Relaxed structures from a DFT study of these cases:
- a 2-atom Pd cluster on bare NiSi(010), in the setting Pnma, whose b is the shortest axis
- a single Pd adatom on bare NiSi(010), in the setting Pnma, whose b is the shortest axis
- a 3-atom Pd cluster on bare NiSi(010), in the setting Pnma, whose b is the shortest axis

They can include metastable forms and reference structures, such as a clean host or a free molecule. Learned potentials proposed many of the starting structures, and made any amorphous part.

A slab (Ni40PdSi40), relaxed in r2SCAN+rVV10 with the first 32 atoms held:
81
Lattice="10.1792 0 0 0 11.0949 0 0 0 25.1" pbc="T T F"
Si 4.181 0.468 2
Si 9.271 0.468 2
Si 1.636 2.305 2
Si 6.726 2.305 2
Ni 5.048 3.819 2
Ni 10.138 3.819 2
Ni 2.504 4.502 2
Ni 7.593 4.502 2
Si 4.181 6.016 2
Si 9.271 6.016 2
Si 1.636 7.853 2
Si 6.726 7.853 2
Ni 5.048 9.367 2
Ni 10.138 9.367 2
Ni 2.504 10.049 2
Ni 7.593 10.049 2
Ni 2.586 1.046 3.674
Ni 7.676 1.046 3.674
Ni 0.041 1.728 3.674
Ni 5.131 1.728 3.674
Si 3.453 3.242 3.674
Si 8.543 3.242 3.674
Si 0.908 5.079 3.674
Si 5.998 5.079 3.674
Ni 2.586 6.593 3.674
Ni 7.676 6.593 3.674
Ni 0.041 7.276 3.674
Ni 5.131 7.276 3.674
Si 3.453 8.79 3.674
Si 8.543 8.79 3.674
Si 0.908 10.627 3.674
Si 5.998 10.627 3.674
Si 4.18 5.88 5.214
Si 9.274 5.869 5.221
Si 1.637 7.978 5.23
Si 6.731 7.994 5.208
Ni 5.019 9.44 5.338
Si 4.153 0.523 5.373
Si 9.249 0.569 5.434
Si 1.631 2.234 5.429
Si 6.717 2.219 5.417
Ni 5.036 3.743 5.356
Ni 10.116 3.737 5.384
Ni 2.476 4.43 5.351
Ni 7.562 4.415 5.357
Ni 10.112 9.453 5.359
Ni 2.478 10.115 5.367
Ni 7.577 10.129 5.372
Ni 2.596 6.596 6.717
Ni 7.674 6.604 6.672
Ni 0.042 7.255 6.692
Ni 5.144 7.264 6.661
Si 5.964 5.149 6.935
Si 3.445 8.713 6.925
Si 8.515 8.713 6.929
Si 0.903 5.133 6.95
Ni 5.111 1.644 7.09
Si 3.553 3.374 7.145
Ni 2.556 1.073 7.178
Si 8.508 3.304 7.186
Si 5.994 10.549 7.154
Si 0.928 10.581 7.151
Ni 7.61 1.109 7.257
Ni 10.171 1.698 7.253
Ni 10.101 9.006 8.517
Si 9.204 0.062 8.629
Ni 10.059 4.109 8.587
Ni 2.503 4.866 8.57
Ni 7.538 4.92 8.559
Si 9.38 6.327 8.61
Si 4.204 6.542 8.647
Si 1.672 7.484 8.634
Si 6.837 7.486 8.617
Ni 5.006 8.923 8.563
Ni 2.419 9.696 8.589
Ni 7.507 9.724 8.591
Si 1.568 2.675 8.71
Si 6.538 2.766 8.685
Ni 4.987 4.395 8.745
Si 4.152 11.087 8.701
Pd 3.794 2.216 9.322

A slab (Ni40PdSi40), relaxed in r2SCAN+rVV10 with the first 32 atoms held:
81
Lattice="10.1792 0 0 0 11.0949 0 0 0 25.1" pbc="T T F"
Si 4.181 0.468 2
Si 9.271 0.468 2
Si 1.636 2.305 2
Si 6.726 2.305 2
Ni 5.048 3.819 2
Ni 10.138 3.819 2
Ni 2.504 4.502 2
Ni 7.593 4.502 2
Si 4.181 6.016 2
Si 9.271 6.016 2
Si 1.636 7.853 2
Si 6.726 7.853 2
Ni 5.048 9.367 2
Ni 10.138 9.367 2
Ni 2.504 10.049 2
Ni 7.593 10.049 2
Ni 2.586 1.046 3.674
Ni 7.676 1.046 3.674
Ni 0.041 1.728 3.674
Ni 5.131 1.728 3.674
Si 3.453 3.242 3.674
Si 8.543 3.242 3.674
Si 0.908 5.079 3.674
Si 5.998 5.079 3.674
Ni 2.586 6.593 3.674
Ni 7.676 6.593 3.674
Ni 0.041 7.276 3.674
Ni 5.131 7.276 3.674
Si 3.453 8.79 3.674
Si 8.543 8.79 3.674
Si 0.908 10.627 3.674
Si 5.998 10.627 3.674
Si 4.182 0.319 5.221
Si 9.271 0.332 5.213
Si 1.639 2.448 5.208
Si 6.727 2.431 5.23
Ni 10.109 3.895 5.341
Ni 5.024 3.909 5.364
Ni 2.487 4.582 5.373
Ni 7.567 4.567 5.368
Si 4.158 6.122 5.438
Si 9.24 6.074 5.372
Si 1.628 7.762 5.42
Si 6.72 7.778 5.432
Ni 5.027 9.284 5.387
Ni 10.125 9.29 5.357
Ni 2.473 9.957 5.362
Ni 7.567 9.974 5.355
Ni 2.581 1.056 6.673
Ni 7.686 1.05 6.717
Ni 0.053 1.716 6.666
Ni 5.129 1.709 6.69
Si 3.423 3.167 6.931
Si 8.534 3.17 6.928
Si 0.871 10.693 6.938
Si 5.995 10.68 6.952
Ni 0.023 7.181 7.09
Si 0.902 4.998 7.16
Si 6.023 5.034 7.16
Ni 7.644 6.626 7.188
Si 3.414 8.85 7.198
Si 8.661 8.936 7.155
Ni 2.519 6.66 7.268
Ni 5.081 7.243 7.264
Ni 5.008 3.459 8.517
Si 4.284 0.78 8.603
Si 1.74 1.936 8.618
Si 6.753 1.931 8.637
Ni 10.092 3.378 8.568
Ni 7.509 4.14 8.599
Ni 2.414 4.173 8.596
Si 4.112 5.607 8.635
Ni 4.972 9.66 8.59
Ni 7.594 10.419 8.574
Ni 2.443 10.467 8.562
Si 9.279 1.022 8.658
Si 9.24 5.542 8.717
Si 6.666 8.227 8.718
Si 1.427 8.32 8.703
Ni 10.075 9.981 8.764
Pd 8.912 7.779 9.32

A slab (Ni40PdSi40), relaxed in RPBE with the first 32 atoms held:
81
Lattice="10.1792 0 0 0 11.0949 0 0 0 25.1" pbc="T T F"
Si 4.181 0.468 2
Si 9.271 0.468 2
Si 1.636 2.305 2
Si 6.726 2.305 2
Ni 5.048 3.819 2
Ni 10.138 3.819 2
Ni 2.504 4.502 2
Ni 7.593 4.502 2
Si 4.181 6.016 2
Si 9.271 6.016 2
Si 1.636 7.853 2
Si 6.726 7.853 2
Ni 5.048 9.367 2
Ni 10.138 9.367 2
Ni 2.504 10.049 2
Ni 7.593 10.049 2
Ni 2.586 1.046 3.674
Ni 7.676 1.046 3.674
Ni 0.041 1.728 3.674
Ni 5.131 1.728 3.674
Si 3.453 3.242 3.674
Si 8.543 3.242 3.674
Si 0.908 5.079 3.674
Si 5.998 5.079 3.674
Ni 2.586 6.593 3.674
Ni 7.676 6.593 3.674
Ni 0.041 7.276 3.674
Ni 5.131 7.276 3.674
Si 3.453 8.79 3.674
Si 8.543 8.79 3.674
Si 0.908 10.627 3.674
Si 5.998 10.627 3.674
Si 4.188 5.922 5.309
Si 9.285 5.911 5.314
Si 1.645 7.934 5.323
Si 6.739 7.956 5.302
Ni 5.024 3.737 5.432
Ni 10.114 3.731 5.446
Ni 2.476 4.425 5.418
Ni 7.567 4.415 5.417
Ni 5.021 9.448 5.408
Ni 10.113 9.453 5.418
Ni 2.473 10.117 5.431
Ni 7.572 10.139 5.433
Si 4.156 0.568 5.462
Si 9.259 0.609 5.524
Si 1.638 2.192 5.517
Si 6.721 2.181 5.507
Ni 5.161 7.263 6.846
Ni 2.611 6.596 6.898
Ni 7.697 6.612 6.85
Ni 0.059 7.257 6.874
Si 0.909 5.082 7.093
Si 5.989 5.101 7.071
Si 3.456 8.764 7.069
Si 8.529 8.774 7.075
Ni 2.558 1.074 7.335
Ni 5.111 1.643 7.254
Si 3.538 3.418 7.305
Si 8.512 3.359 7.316
Si 0.919 10.518 7.289
Si 6.001 10.502 7.29
Ni 7.626 1.115 7.415
Ni 0.003 1.693 7.409
Ni 10.053 4.123 8.822
Ni 2.479 4.895 8.836
Ni 7.541 4.953 8.819
Ni 5.006 8.894 8.823
Ni 10.083 8.967 8.794
Ni 2.416 9.68 8.819
Ni 7.506 9.728 8.824
Si 9.237 0.081 8.864
Si 1.573 2.651 8.939
Si 6.574 2.748 8.903
Ni 5 4.406 8.945
Si 9.415 6.37 8.867
Si 4.229 6.562 8.898
Si 1.701 7.446 8.896
Si 6.881 7.466 8.867
Si 4.187 11.081 8.91
Pd 3.812 2.202 9.594

A slab (Ni40Pd2Si40), relaxed in r2SCAN+rVV10 with the first 32 atoms held:
82
Lattice="10.1792 0 0 0 11.0949 0 0 0 25.1" pbc="T T F"
Si 4.181 0.468 2
Si 9.271 0.468 2
Si 1.636 2.305 2
Si 6.726 2.305 2
Ni 5.048 3.819 2
Ni 10.138 3.819 2
Ni 2.504 4.502 2
Ni 7.593 4.502 2
Si 4.181 6.016 2
Si 9.271 6.016 2
Si 1.636 7.853 2
Si 6.726 7.853 2
Ni 5.048 9.367 2
Ni 10.138 9.367 2
Ni 2.504 10.049 2
Ni 7.593 10.049 2
Ni 2.586 1.046 3.674
Ni 7.676 1.046 3.674
Ni 0.041 1.728 3.674
Ni 5.131 1.728 3.674
Si 3.453 3.242 3.674
Si 8.543 3.242 3.674
Si 0.908 5.079 3.674
Si 5.998 5.079 3.674
Ni 2.586 6.593 3.674
Ni 7.676 6.593 3.674
Ni 0.041 7.276 3.674
Ni 5.131 7.276 3.674
Si 3.453 8.79 3.674
Si 8.543 8.79 3.674
Si 0.908 10.627 3.674
Si 5.998 10.627 3.674
Si 4.163 5.899 5.238
Si 9.272 5.919 5.245
Si 1.634 7.944 5.246
Si 6.721 7.973 5.238
Ni 10.132 3.762 5.336
Ni 2.485 4.437 5.343
Ni 10.118 9.409 5.336
Ni 2.491 10.111 5.335
Si 9.245 0.494 5.376
Si 4.176 0.555 5.421
Si 1.624 2.258 5.359
Ni 5.029 3.757 5.382
Ni 7.582 4.431 5.377
Ni 5.025 9.454 5.366
Ni 7.56 10.107 5.377
Si 6.717 2.232 5.456
Ni 7.673 6.611 6.742
Ni 5.115 7.274 6.705
Ni 2.61 6.63 6.779
Ni 0.066 7.242 6.771
Si 0.92 5.122 6.902
Si 5.988 5.137 6.943
Si 8.554 8.728 6.921
Si 3.405 8.754 6.915
Ni 2.581 1.112 7.043
Ni 0.066 1.607 7.014
Ni 7.643 1.054 7.22
Si 3.362 3.274 7.189
Si 8.784 3.434 7.158
Si 1.018 10.449 7.156
Si 5.943 10.602 7.203
Ni 5.069 1.673 7.267
Ni 4.973 4.056 8.546
Ni 7.63 4.835 8.526
Ni 4.942 9.03 8.542
Si 6.704 2.676 8.645
Ni 2.476 4.891 8.607
Si 4.323 6.275 8.608
Si 6.648 7.524 8.63
Ni 10.081 8.957 8.617
Ni 7.494 9.713 8.57
Si 9.222 0.038 8.727
Si 3.793 11.047 8.671
Si 9 6.798 8.789
Si 1.397 7.039 8.808
Ni 2.341 9.254 8.766
Si 1.345 2.914 8.883
Ni 10.166 4.827 8.872
Pd 1.336 0.593 9.291
Pd 9.04 2.36 9.264

A slab (Ni40Pd2Si40), relaxed in r2SCAN+rVV10 with the first 32 atoms held:
82
Lattice="10.1792 0 0 0 11.0949 0 0 0 25.1" pbc="T T F"
Si 4.181 0.468 2
Si 9.271 0.468 2
Si 1.636 2.305 2
Si 6.726 2.305 2
Ni 5.048 3.819 2
Ni 10.138 3.819 2
Ni 2.504 4.502 2
Ni 7.593 4.502 2
Si 4.181 6.016 2
Si 9.271 6.016 2
Si 1.636 7.853 2
Si 6.726 7.853 2
Ni 5.048 9.367 2
Ni 10.138 9.367 2
Ni 2.504 10.049 2
Ni 7.593 10.049 2
Ni 2.586 1.046 3.674
Ni 7.676 1.046 3.674
Ni 0.041 1.728 3.674
Ni 5.131 1.728 3.674
Si 3.453 3.242 3.674
Si 8.543 3.242 3.674
Si 0.908 5.079 3.674
Si 5.998 5.079 3.674
Ni 2.586 6.593 3.674
Ni 7.676 6.593 3.674
Ni 0.041 7.276 3.674
Ni 5.131 7.276 3.674
Si 3.453 8.79 3.674
Si 8.543 8.79 3.674
Si 0.908 10.627 3.674
Si 5.998 10.627 3.674
Si 4.183 5.875 5.218
Si 9.272 5.907 5.233
Si 1.629 7.974 5.219
Si 6.724 7.978 5.237
Ni 10.126 3.759 5.338
Ni 2.478 4.427 5.346
Ni 10.111 9.425 5.337
Si 9.242 0.509 5.383
Si 4.17 0.563 5.43
Si 1.622 2.255 5.366
Ni 5.028 3.743 5.389
Ni 7.577 4.43 5.369
Ni 5.023 9.458 5.371
Ni 2.491 10.114 5.351
Ni 7.564 10.112 5.377
Si 6.719 2.23 5.452
Ni 2.597 6.603 6.677
Ni 7.684 6.61 6.73
Ni 0.067 7.253 6.735
Ni 5.118 7.265 6.689
Si 0.9 5.132 6.913
Si 5.99 5.141 6.94
Si 3.4 8.722 6.928
Si 8.554 8.727 6.926
Ni 0.053 1.638 7.026
Ni 2.573 1.116 7.073
Si 0.98 10.499 7.143
Ni 7.64 1.065 7.213
Si 3.359 3.298 7.205
Si 8.741 3.436 7.163
Si 5.973 10.598 7.19
Ni 5.063 1.686 7.285
Ni 4.972 9.018 8.526
Ni 4.964 4.091 8.558
Ni 7.601 4.878 8.554
Ni 2.45 4.968 8.603
Si 4.321 6.315 8.609
Si 6.692 7.497 8.632
Ni 10.111 8.959 8.601
Ni 7.502 9.697 8.582
Si 3.938 0.04 8.665
Si 9.211 0.029 8.74
Si 6.683 2.691 8.667
Si 1.632 7.284 8.678
Ni 2.401 9.475 8.73
Ni 10.086 4.656 8.809
Si 9.122 6.741 8.755
Si 1.377 2.925 8.867
Pd 1.286 0.637 9.321
Pd 8.967 2.319 9.283

A slab (Ni40Pd2Si40), relaxed in r2SCAN+rVV10 with the first 32 atoms held:
82
Lattice="10.1792 0 0 0 11.0949 0 0 0 25.1" pbc="T T F"
Si 4.181 0.468 2
Si 9.271 0.468 2
Si 1.636 2.305 2
Si 6.726 2.305 2
Ni 5.048 3.819 2
Ni 10.138 3.819 2
Ni 2.504 4.502 2
Ni 7.593 4.502 2
Si 4.181 6.016 2
Si 9.271 6.016 2
Si 1.636 7.853 2
Si 6.726 7.853 2
Ni 5.048 9.367 2
Ni 10.138 9.367 2
Ni 2.504 10.049 2
Ni 7.593 10.049 2
Ni 2.586 1.046 3.674
Ni 7.676 1.046 3.674
Ni 0.041 1.728 3.674
Ni 5.131 1.728 3.674
Si 3.453 3.242 3.674
Si 8.543 3.242 3.674
Si 0.908 5.079 3.674
Si 5.998 5.079 3.674
Ni 2.586 6.593 3.674
Ni 7.676 6.593 3.674
Ni 0.041 7.276 3.674
Ni 5.131 7.276 3.674
Si 3.453 8.79 3.674
Si 8.543 8.79 3.674
Si 0.908 10.627 3.674
Si 5.998 10.627 3.674
Si 9.244 0.475 5.349
Ni 10.14 3.771 5.346
Si 4.148 5.921 5.265
Si 9.281 5.926 5.259
Si 1.641 7.916 5.272
Si 6.719 7.955 5.255
Ni 10.126 9.399 5.345
Ni 2.496 10.091 5.318
Si 4.183 0.541 5.399
Si 6.71 2.247 5.443
Si 1.635 2.273 5.357
Ni 5.018 3.772 5.385
Ni 7.583 4.448 5.367
Ni 2.48 4.451 5.355
Ni 5.03 9.444 5.367
Ni 7.559 10.097 5.383
Ni 7.67 6.603 6.777
Ni 0.067 7.228 6.804
Ni 5.112 7.282 6.754
Ni 2.611 6.647 6.874
Si 8.554 8.725 6.934
Si 3.407 8.777 6.929
Ni 2.603 1.072 6.987
Ni 0.064 1.571 6.965
Si 0.927 5.093 6.953
Si 5.997 5.119 6.961
Si 8.757 3.354 7.11
Ni 7.657 1.077 7.206
Ni 5.07 1.696 7.23
Si 3.288 3.247 7.217
Si 1.044 10.451 7.17
Si 5.926 10.65 7.181
Ni 4.958 3.991 8.522
Ni 7.679 4.746 8.501
Ni 4.94 9.139 8.534
Ni 7.5 9.806 8.536
Si 6.708 2.646 8.648
Si 4.366 6.192 8.615
Si 6.628 7.628 8.636
Ni 10.068 8.976 8.614
Si 9.279 0.078 8.681
Ni 2.472 4.883 8.665
Si 3.739 11.093 8.708
Si 8.921 6.839 8.828
Ni 2.322 9.265 8.771
Si 1.317 7.035 8.86
Ni 10.174 4.939 8.952
Pd 1.375 0.735 9.285
Pd 9.101 2.402 9.261
Si 1.315 3.07 9.303

A slab (Ni40Pd2Si40), relaxed in r2SCAN+rVV10 with the first 32 atoms held:
82
Lattice="10.1792 0 0 0 11.0949 0 0 0 25.1" pbc="T T F"
Si 4.181 0.468 2
Si 9.271 0.468 2
Si 1.636 2.305 2
Si 6.726 2.305 2
Ni 5.048 3.819 2
Ni 10.138 3.819 2
Ni 2.504 4.502 2
Ni 7.593 4.502 2
Si 4.181 6.016 2
Si 9.271 6.016 2
Si 1.636 7.853 2
Si 6.726 7.853 2
Ni 5.048 9.367 2
Ni 10.138 9.367 2
Ni 2.504 10.049 2
Ni 7.593 10.049 2
Ni 2.586 1.046 3.674
Ni 7.676 1.046 3.674
Ni 0.041 1.728 3.674
Ni 5.131 1.728 3.674
Si 3.453 3.242 3.674
Si 8.543 3.242 3.674
Si 0.908 5.079 3.674
Si 5.998 5.079 3.674
Ni 2.586 6.593 3.674
Ni 7.676 6.593 3.674
Ni 0.041 7.276 3.674
Ni 5.131 7.276 3.674
Si 3.453 8.79 3.674
Si 8.543 8.79 3.674
Si 0.908 10.627 3.674
Si 5.998 10.627 3.674
Si 4.183 0.35 5.226
Si 9.273 0.321 5.217
Si 1.635 2.434 5.235
Si 6.724 2.44 5.209
Ni 5.018 3.885 5.339
Ni 5.034 9.303 5.349
Ni 10.112 3.911 5.371
Ni 2.475 4.567 5.38
Ni 7.578 4.572 5.357
Si 4.157 6.064 5.385
Si 9.256 6.115 5.431
Si 6.71 7.795 5.375
Ni 10.118 9.286 5.39
Ni 2.485 9.972 5.371
Ni 7.563 9.97 5.352
Si 1.628 7.769 5.45
Ni 2.594 1.058 6.727
Ni 7.68 1.055 6.664
Ni 0.03 1.716 6.691
Ni 5.15 1.719 6.705
Si 3.459 3.184 6.941
Si 8.492 3.171 6.932
Si 0.899 10.684 6.947
Si 5.975 10.691 6.929
Ni 7.657 6.662 7.096
Ni 5.141 7.177 7.055
Si 6.059 4.955 7.159
Si 0.882 5.054 7.185
Ni 2.556 6.608 7.213
Si 8.454 8.845 7.204
Si 3.624 8.936 7.164
Ni 10.154 7.233 7.288
Ni 10.067 3.478 8.526
Ni 2.514 10.395 8.547
Si 9.41 0.762 8.605
Si 1.636 1.976 8.623
Ni 5.026 3.398 8.601
Ni 2.407 4.171 8.586
Ni 10.052 9.633 8.566
Ni 7.536 10.515 8.594
Si 4.088 1.109 8.706
Si 6.753 1.772 8.656
Ni 7.502 3.955 8.72
Si 9.053 5.596 8.691
Si 1.582 8.219 8.69
Si 4.133 5.562 8.769
Ni 4.988 10.098 8.793
Si 6.517 8.441 8.869
Pd 3.842 7.829 9.315
Pd 6.38 6.176 9.359

A slab (Ni40Pd2Si40), relaxed in RPBE with the first 32 atoms held:
82
Lattice="10.1792 0 0 0 11.0949 0 0 0 25.1" pbc="T T F"
Si 4.181 0.468 2
Si 9.271 0.468 2
Si 1.636 2.305 2
Si 6.726 2.305 2
Ni 5.048 3.819 2
Ni 10.138 3.819 2
Ni 2.504 4.502 2
Ni 7.593 4.502 2
Si 4.181 6.016 2
Si 9.271 6.016 2
Si 1.636 7.853 2
Si 6.726 7.853 2
Ni 5.048 9.367 2
Ni 10.138 9.367 2
Ni 2.504 10.049 2
Ni 7.593 10.049 2
Ni 2.586 1.046 3.674
Ni 7.676 1.046 3.674
Ni 0.041 1.728 3.674
Ni 5.131 1.728 3.674
Si 3.453 3.242 3.674
Si 8.543 3.242 3.674
Si 0.908 5.079 3.674
Si 5.998 5.079 3.674
Ni 2.586 6.593 3.674
Ni 7.676 6.593 3.674
Ni 0.041 7.276 3.674
Ni 5.131 7.276 3.674
Si 3.453 8.79 3.674
Si 8.543 8.79 3.674
Si 0.908 10.627 3.674
Si 5.998 10.627 3.674
Si 4.155 5.957 5.346
Si 6.736 7.91 5.34
Si 9.253 0.523 5.437
Si 1.63 2.229 5.439
Ni 5.014 3.761 5.442
Ni 10.125 3.769 5.43
Ni 2.48 4.443 5.419
Ni 7.579 4.446 5.428
Si 9.284 5.974 5.353
Si 1.639 7.878 5.36
Ni 5.038 9.441 5.417
Ni 10.12 9.406 5.411
Ni 2.486 10.1 5.384
Ni 7.564 10.098 5.439
Si 4.189 0.576 5.487
Si 6.719 2.212 5.53
Ni 5.137 7.279 6.905
Ni 7.687 6.602 6.958
Ni 2.632 6.66 7.026
Ni 0.082 7.226 6.992
Si 3.438 8.827 7.042
Ni 2.597 1.073 7.146
Ni 0.061 1.588 7.138
Si 0.949 5.054 7.092
Si 5.992 5.069 7.095
Si 8.561 8.77 7.077
Ni 7.659 1.074 7.349
Si 3.309 3.289 7.344
Si 8.729 3.414 7.282
Si 1.017 10.422 7.303
Si 5.939 10.571 7.305
Ni 5.079 1.669 7.399
Ni 4.957 4.008 8.768
Ni 7.627 4.782 8.772
Si 4.394 6.246 8.846
Ni 4.929 9.101 8.785
Ni 7.495 9.767 8.783
Si 3.788 0.029 8.907
Si 9.28 0.089 8.89
Si 6.704 2.614 8.875
Ni 2.501 4.905 8.896
Si 6.625 7.563 8.881
Ni 10.059 8.975 8.868
Ni 2.346 9.262 8.938
Ni 0.001 4.944 9.137
Si 8.932 6.864 9.089
Si 1.372 7.047 9.09
Pd 1.41 0.713 9.537
Pd 9.095 2.414 9.508
Si 1.346 3.062 9.513

A slab (Ni40Pd3Si40), relaxed in r2SCAN+rVV10 with the first 32 atoms held:
83
Lattice="10.1792 0 0 0 11.0949 0 0 0 25.1" pbc="T T F"
Si 4.181 0.468 2
Si 9.271 0.468 2
Si 1.636 2.305 2
Si 6.726 2.305 2
Ni 5.048 3.819 2
Ni 10.138 3.819 2
Ni 2.504 4.502 2
Ni 7.593 4.502 2
Si 4.181 6.016 2
Si 9.271 6.016 2
Si 1.636 7.853 2
Si 6.726 7.853 2
Ni 5.048 9.367 2
Ni 10.138 9.367 2
Ni 2.504 10.049 2
Ni 7.593 10.049 2
Ni 2.586 1.046 3.674
Ni 7.676 1.046 3.674
Ni 0.041 1.728 3.674
Ni 5.131 1.728 3.674
Si 3.453 3.242 3.674
Si 8.543 3.242 3.674
Si 0.908 5.079 3.674
Si 5.998 5.079 3.674
Ni 2.586 6.593 3.674
Ni 7.676 6.593 3.674
Ni 0.041 7.276 3.674
Ni 5.131 7.276 3.674
Si 3.453 8.79 3.674
Si 8.543 8.79 3.674
Si 0.908 10.627 3.674
Si 5.998 10.627 3.674
Si 4.174 0.347 5.223
Si 6.728 2.421 5.239
Si 9.289 0.374 5.255
Si 1.608 2.378 5.258
Ni 2.486 4.535 5.332
Ni 10.135 9.309 5.336
Ni 2.48 9.986 5.333
Ni 5.027 3.905 5.37
Ni 10.114 3.865 5.352
Ni 7.559 4.557 5.385
Si 4.173 6.081 5.401
Si 9.221 6.052 5.372
Si 1.631 7.8 5.389
Si 6.724 7.799 5.448
Ni 5.03 9.309 5.379
Ni 7.584 9.993 5.367
Ni 2.604 1.038 6.747
Ni 7.691 1.067 6.748
Ni 5.116 1.738 6.689
Ni 0.074 1.643 6.845
Si 3.391 3.177 6.92
Si 8.567 3.171 6.926
Si 0.952 10.597 6.946
Si 5.986 10.703 6.94
Ni 2.607 6.583 7.022
Ni 0.008 7.183 6.969
Si 0.964 4.994 7.129
Si 3.397 8.878 7.127
Si 5.941 5.079 7.199
Ni 7.615 6.653 7.244
Ni 5.102 7.257 7.196
Si 8.781 9.056 7.174
Ni 4.941 3.506 8.531
Si 4.28 0.847 8.624
Si 6.631 1.984 8.617
Ni 10.102 3.465 8.599
Ni 7.498 4.173 8.563
Ni 4.974 9.754 8.627
Ni 7.603 10.449 8.564
Si 1.579 1.707 8.745
Ni 2.366 3.966 8.692
Si 9.172 5.657 8.687
Si 6.65 8.295 8.675
Ni 2.474 10.478 8.7
Si 3.909 5.612 8.765
Si 8.988 1.353 8.873
Ni 10.111 10.445 8.872
Pd 1.163 6.284 9.312
Pd 3.44 7.877 9.305
Pd 8.992 7.989 9.288
Si 1.204 8.68 9.551

A slab (Ni40Pd3Si40), relaxed in r2SCAN+rVV10 with the first 32 atoms held:
83
Lattice="10.1792 0 0 0 11.0949 0 0 0 25.1" pbc="T T F"
Si 4.181 0.468 2
Si 9.271 0.468 2
Si 1.636 2.305 2
Si 6.726 2.305 2
Ni 5.048 3.819 2
Ni 10.138 3.819 2
Ni 2.504 4.502 2
Ni 7.593 4.502 2
Si 4.181 6.016 2
Si 9.271 6.016 2
Si 1.636 7.853 2
Si 6.726 7.853 2
Ni 5.048 9.367 2
Ni 10.138 9.367 2
Ni 2.504 10.049 2
Ni 7.593 10.049 2
Ni 2.586 1.046 3.674
Ni 7.676 1.046 3.674
Ni 0.041 1.728 3.674
Ni 5.131 1.728 3.674
Si 3.453 3.242 3.674
Si 8.543 3.242 3.674
Si 0.908 5.079 3.674
Si 5.998 5.079 3.674
Ni 2.586 6.593 3.674
Ni 7.676 6.593 3.674
Ni 0.041 7.276 3.674
Ni 5.131 7.276 3.674
Si 3.453 8.79 3.674
Si 8.543 8.79 3.674
Si 0.908 10.627 3.674
Si 5.998 10.627 3.674
Si 4.137 0.387 5.267
Si 9.291 0.374 5.267
Si 1.641 2.349 5.282
Si 6.721 2.407 5.251
Ni 2.491 4.534 5.315
Si 9.237 6.014 5.346
Ni 10.127 3.846 5.351
Ni 5.028 3.89 5.359
Ni 7.551 4.548 5.394
Si 4.176 6.073 5.389
Si 1.637 7.801 5.389
Si 6.72 7.805 5.433
Ni 5.024 9.333 5.36
Ni 10.147 9.314 5.36
Ni 2.473 10.005 5.35
Ni 7.589 9.998 5.361
Ni 5.117 1.739 6.745
Ni 7.672 1.05 6.77
Ni 0.072 1.67 6.815
Ni 2.608 1.094 6.924
Si 3.415 3.228 6.912
Si 8.553 3.168 6.937
Si 5.992 10.676 6.944
Ni 2.622 6.576 7.002
Ni 0.046 7.097 6.968
Si 0.933 10.61 6.996
Ni 5.129 7.289 7.126
Si 3.374 8.822 7.114
Si 8.729 8.869 7.094
Si 1.055 4.879 7.183
Si 5.858 5.113 7.192
Ni 7.635 6.619 7.217
Ni 7.45 4.254 8.508
Ni 7.671 10.271 8.489
Si 4.352 0.694 8.626
Si 6.646 2.078 8.634
Ni 10.049 3.406 8.624
Ni 4.917 3.554 8.551
Ni 4.997 9.623 8.575
Si 9.205 5.608 8.659
Si 6.662 8.182 8.694
Ni 2.499 10.357 8.7
Si 8.92 1.23 8.815
Ni 2.299 3.596 8.765
Si 1.271 1.4 8.904
Si 3.643 5.429 8.9
Ni 0.005 10.421 9.002
Pd 1.216 6.155 9.332
Pd 3.472 7.755 9.294
Pd 9.051 7.945 9.267
Si 1.252 8.564 9.542

A slab (Ni40Pd3Si40), relaxed in r2SCAN+rVV10 with the first 32 atoms held:
83
Lattice="10.1792 0 0 0 11.0949 0 0 0 25.1" pbc="T T F"
Si 4.181 0.468 2
Si 9.271 0.468 2
Si 1.636 2.305 2
Si 6.726 2.305 2
Ni 5.048 3.819 2
Ni 10.138 3.819 2
Ni 2.504 4.502 2
Ni 7.593 4.502 2
Si 4.181 6.016 2
Si 9.271 6.016 2
Si 1.636 7.853 2
Si 6.726 7.853 2
Ni 5.048 9.367 2
Ni 10.138 9.367 2
Ni 2.504 10.049 2
Ni 7.593 10.049 2
Ni 2.586 1.046 3.674
Ni 7.676 1.046 3.674
Ni 0.041 1.728 3.674
Ni 5.131 1.728 3.674
Si 3.453 3.242 3.674
Si 8.543 3.242 3.674
Si 0.908 5.079 3.674
Si 5.998 5.079 3.674
Ni 2.586 6.593 3.674
Ni 7.676 6.593 3.674
Ni 0.041 7.276 3.674
Ni 5.131 7.276 3.674
Si 3.453 8.79 3.674
Si 8.543 8.79 3.674
Si 0.908 10.627 3.674
Si 5.998 10.627 3.674
Si 4.162 0.387 5.247
Si 9.275 0.355 5.243
Si 6.721 2.431 5.225
Si 1.66 2.407 5.254
Ni 5.016 3.885 5.343
Ni 2.499 4.562 5.348
Ni 5.033 9.334 5.337
Ni 2.478 10 5.348
Ni 10.128 3.874 5.361
Ni 7.571 4.563 5.381
Si 4.18 6.072 5.401
Si 9.268 6.068 5.442
Si 1.592 7.816 5.366
Si 6.71 7.782 5.402
Ni 10.105 9.31 5.388
Ni 7.573 9.966 5.37
Ni 7.663 1.039 6.701
Ni 5.143 1.742 6.74
Ni 2.625 1.11 6.814
Ni 0.06 1.714 6.753
Si 8.533 3.17 6.94
Si 0.931 10.698 6.942
Si 5.94 10.699 6.929
Si 3.475 3.259 6.976
Ni 2.552 6.689 6.98
Ni 5.149 7.296 7.048
Si 5.92 4.995 7.144
Si 3.49 8.864 7.129
Si 1.117 4.862 7.171
Ni 7.643 6.603 7.199
Ni 10.166 7.21 7.232
Si 8.49 8.773 7.173
Ni 7.508 10.334 8.516
Si 9.219 0.751 8.618
Si 6.844 1.961 8.621
Ni 10.143 3.459 8.56
Ni 7.52 4.141 8.61
Ni 10.034 9.656 8.55
Ni 2.478 10.413 8.593
Si 4.227 0.932 8.701
Ni 5.002 3.387 8.704
Si 9.187 5.603 8.699
Si 1.55 8.222 8.69
Ni 4.942 9.795 8.661
Si 1.416 1.509 8.828
Si 6.528 8.219 8.768
Ni 2.422 3.569 8.867
Pd 1.32 5.924 9.316
Pd 5.991 5.991 9.331
Pd 3.698 7.568 9.344
Si 3.76 5.205 9.606
